Relaxed surfaces of Mg4TeSSe2 (I-42m)

Miller indices refer to the conventional cell with roughly a = 6.0 Å, c = 12.0 Å. A slab's termination, or an adsorbate's site, needn't be the most stable one. Unless it was free, the lattice is the bulk crystal's, which may come from another functional.

A (110) slab (12 Mg, 3 S, 6 Se and 3 Te atoms), relaxed in r2SCAN with the first 8 atoms held:
24
Lattice="7.3284 0 0 -2.3904 6.9276 0 0 0 25.1345" pbc="T T F"
Mg 3.706 2.582 11.414
Se 3.664 0 11.594
Se -1.195 3.464 11.594
Mg -1.153 6.046 11.774
S 0 0 13.721
Mg -0.107 2.467 13.721
Te 2.469 3.464 13.721
Mg 2.571 6.224 13.721
Se -1.124 3.391 7.246
Se 1.366 6.885 7.246
Mg -0.85 5.83 7.606
Mg 3.978 2.388 7.832
Mg 0.087 2.776 9.415
S 2.479 3.457 9.437
Mg 2.342 5.94 9.415
Te 7.293 0.025 9.502
Se 3.637 0.017 15.819
Se 6.108 3.484 15.819
Mg -1.217 6.091 15.773
Mg 3.706 2.582 16.082
Mg 0.375 2.511 17.527
Mg 2.686 5.754 17.527
S 2.494 3.446 17.982
Te -2.268 6.841 18.24

A (102) slab (20 Mg, 5 S, 10 Se and 5 Te atoms), relaxed in r2SCAN:
40
Lattice="6.0156 0 0 0 16.9469 0 0 0 23.0113" pbc="T T F"
Te 3.036 2.017 6.871
Se 3.06 6.286 7.194
Se 2.977 14.724 7.16
S 2.997 10.607 7.39
Mg 1.687 4.251 7.598
Mg 1.997 8.485 7.656
Mg 1.684 16.782 7.719
Mg 1.819 12.613 7.796
Mg 4.502 14.833 9.205
Mg 4.482 1.967 9.25
S 5.903 16.879 9.348
Se 5.924 4.124 9.393
Mg 4.315 6.157 9.414
Te 5.917 8.409 9.395
Mg 4.301 10.652 9.417
Se 5.898 12.671 9.431
Mg 1.257 0.026 11.404
Se 2.93 2.022 11.365
Mg 1.547 4.22 11.4
S 2.946 6.27 11.506
Te 2.917 14.744 11.506
Mg 1.547 8.321 11.611
Se 2.93 10.518 11.646
Mg 1.257 12.514 11.607
Mg 4.301 1.888 13.594
Te 5.917 4.132 13.616
Mg 4.315 6.383 13.597
Se 5.924 8.416 13.618
Se 5.898 16.817 13.58
S 5.903 12.608 13.663
Mg 4.482 10.573 13.761
Mg 4.502 14.654 13.807
Mg 1.819 16.875 15.215
Mg 1.684 12.706 15.292
Mg 1.997 4.055 15.356
Mg 1.687 8.289 15.414
S 2.997 1.933 15.621
Se 3.06 6.255 15.817
Se 2.977 14.763 15.852
Te 3.036 10.523 16.14

A (101) slab (24 Mg, 6 S, 12 Se and 6 Te atoms), relaxed in r2SCAN with the first 22 atoms held:
48
Lattice="7.3284 0 0 -2.3904 10.9712 0 0 0 30.4356" pbc="T T F"
Mg 1.153 0.99 11.734
Mg 3.622 6.476 11.734
Se 6.055 0.573 12.532
Se 1.195 6.059 12.532
Mg 4.967 2.852 13.102
Mg 0.107 8.338 13.102
Te 2.39 2.223 13.875
Te 4.859 7.708 13.875
Mg 1.153 4.568 14.648
Mg 3.622 10.054 14.648
Se 6.055 3.872 15.218
Se 1.195 9.357 15.218
Mg 2.288 0.48 16.015
Mg 4.757 5.965 16.015
S 7.25 0.035 16.561
S 2.39 5.521 16.561
Mg 6.013 2.102 17.106
Mg 1.153 7.587 17.106
Se 3.586 1.685 17.904
Se -1.274 7.17 17.904
Mg 2.498 3.963 18.474
Mg 4.967 9.449 18.474
Se -0.882 10.133 7.253
Mg 0.352 1.089 8.206
Te -0.205 6.474 8.243
Mg 1.191 8.886 8.232
Te 4.934 0.885 8.302
Mg -1.639 8.649 9.162
Mg 3.796 2.973 9.606
Se 3.279 8.22 9.823
Se 1.278 2.783 9.864
Mg -0.041 5.013 10.503
Mg 2.311 10.403 10.736
S -0.09 9.838 11.118
S 4.926 4.404 11.183
Te 2.357 8.81 19.314
Te -0.004 3.103 19.36
Mg -1.039 5.653 19.911
Mg 3.282 0.164 20.032
Se 3.804 4.978 20.453
Se -1.406 10.266 20.698
Mg 5.104 2.895 20.994
Mg 2.401 6.914 21.549
Mg 3.566 10.205 21.79
S 0.092 6.331 21.907
S 4.36 0.966 22.019
Mg -1.346 8.151 22.199
Se 3.739 8.201 23.281

A (103) slab (32 Mg, 8 S, 16 Se and 8 Te atoms), relaxed in r2SCAN with the first 22 atoms held:
64
Lattice="11.2286 0 0 3.2228 11.5915 0 0 0 27.5934" pbc="T T F"
Se 11.957 2.919 11.675
Se 13.569 8.715 11.675
Mg 3.187 3.664 11.997
Mg 4.798 9.46 11.997
S 4.732 1.806 12.505
S 6.343 7.602 12.505
Mg 7.014 2.6 13.012
Mg 8.625 8.396 13.012
Se 8.735 0.693 13.334
Se 10.346 6.489 13.334
Mg 11.056 1.741 13.797
Mg 12.668 7.537 13.797
Te 3.12 5.376 14.164
Te 4.732 11.172 14.164
Mg 4.064 0.563 14.531
Mg 5.676 6.359 14.531
Se 7.123 4.263 14.993
Se 8.735 10.059 14.993
Mg 9.581 5.009 15.315
Mg 11.193 10.804 15.315
S 11.126 3.15 15.823
S 12.737 8.946 15.823
Te 1.144 2.155 7.118
Te 3.123 8.602 7.148
Mg 14.268 11.271 7.49
Mg 3.513 3.099 8.228
Se 5.382 1.433 8.258
Se 7.099 7.172 8.299
Mg 5.53 9.064 8.304
Mg 7.648 2.023 9.091
Mg 9.384 7.704 9.123
S 9.511 0.472 9.247
S 11.213 6.236 9.175
Mg 2.154 7.216 9.494
Mg 0.506 1.472 9.695
Se 3.777 5.094 9.88
Se 5.413 10.978 10.007
Mg 4.58 0.369 10.441
Mg 6.16 6.106 10.426
Te 9.546 9.851 10.821
Te 7.985 4.057 10.853
Mg 10.612 5.066 11.166
Mg 12.137 10.764 11.243
Mg 3.764 9.721 16.312
Mg 2.141 4.115 16.434
Se 3.844 2.1 16.627
Se 5.493 7.819 16.644
Mg 6.188 3.066 17.122
Mg 7.846 8.713 17.108
Te 7.912 0.895 17.49
Te 9.597 6.582 17.677
Mg 10.626 1.955 17.801
Mg 12.199 7.749 18.029
Mg 3.132 0.292 18.234
Mg 4.757 6.042 18.326
Se 3.894 11.353 18.307
Se 2.316 5.625 18.465
S 6.246 4.378 19.122
S 7.697 10.142 19.061
Mg 9.997 10.531 19.126
Mg 8.616 4.468 19.301
Mg 9.785 0.059 19.812
Se 11.948 9.382 20.104
Se 10.139 2.644 20.176
